Relaxed structures: Pm-3m FeCo(110) on Ia-3 AgSbF6(110)

6 cells of FeCo(110) on 1 of AgSbF6(110), with [2-2-1] along [1-1-1]; the film is strained by −2.1% and −2.1% in the plane and +2.4% along its normal. The learned potential PET-MAD placed the film on the substrate, for up to three pairs of terminations. DFT then relaxed up to 6 Å on each side of the interface, with the rest of the substrate held and the rest of the film rigid, and the same atoms of each slab alone.

The strained slab of Pm-3m FeCo(110) alone (36 Co and 36 Fe atoms), relaxed in r2SCAN+rVV10:
72
Lattice="8.3029 0 0 -2.7677 7.8281 0 0 0 24" pbc="T T F"
Fe 5.851 0.768 6.94
Fe 1.238 2.073 6.94
Fe 4.928 3.377 6.94
Fe 0.315 4.682 6.94
Fe 4.006 5.987 6.94
Fe -0.607 7.292 6.94
Co 8.157 0.116 7.063
Co 3.544 1.421 7.063
Co 7.235 2.725 7.063
Co 2.622 4.03 7.063
Co 6.312 5.335 7.063
Co 1.699 6.639 7.063
Fe 4.005 0.116 8.973
Co 1.699 0.768 8.989
Fe 7.696 1.421 8.973
Co 5.389 2.073 8.989
Fe 3.083 2.725 8.973
Co 0.777 3.377 8.989
Fe 6.773 4.03 8.973
Co 4.467 4.682 8.989
Fe 2.16 5.335 8.973
Co -0.146 5.987 8.989
Fe 5.851 6.639 8.973
Co 3.544 7.292 8.989
Co 8.157 0.116 11.009
Fe 5.851 0.768 11.006
Co 3.544 1.42 11.009
Fe 1.238 2.073 11.006
Co 7.234 2.725 11.009
Fe 4.928 3.377 11.006
Co 2.621 4.03 11.009
Fe 0.315 4.682 11.006
Co 6.312 5.334 11.009
Fe 4.005 5.987 11.006
Co 1.699 6.639 11.009
Fe -0.607 7.291 11.006
Fe 4.005 0.116 13.023
Co 1.699 0.768 13.023
Fe 7.696 1.42 13.023
Co 5.389 2.073 13.023
Fe 3.083 2.725 13.023
Co 0.776 3.377 13.023
Fe 6.773 4.03 13.023
Co 4.467 4.682 13.023
Fe 2.16 5.334 13.023
Co -0.146 5.987 13.023
Fe 5.85 6.639 13.023
Co 3.544 7.291 13.023
Co 8.157 0.116 15.07
Fe 5.85 0.768 15.07
Co 3.544 1.42 15.07
Fe 1.238 2.073 15.07
Co 7.234 2.725 15.07
Fe 4.928 3.377 15.07
Co 2.621 4.03 15.07
Fe 0.315 4.682 15.07
Co 6.312 5.334 15.07
Fe 4.005 5.987 15.07
Co 1.699 6.639 15.07
Fe -0.607 7.291 15.07
Fe 4.005 0.116 17.116
Co 1.699 0.768 17.116
Fe 7.696 1.42 17.116
Co 5.389 2.073 17.116
Fe 3.083 2.725 17.116
Co 0.776 3.377 17.116
Fe 6.773 4.03 17.116
Co 4.467 4.682 17.116
Fe 2.16 5.334 17.116
Co -0.146 5.987 17.116
Fe 5.85 6.639 17.116
Co 3.544 7.291 17.116
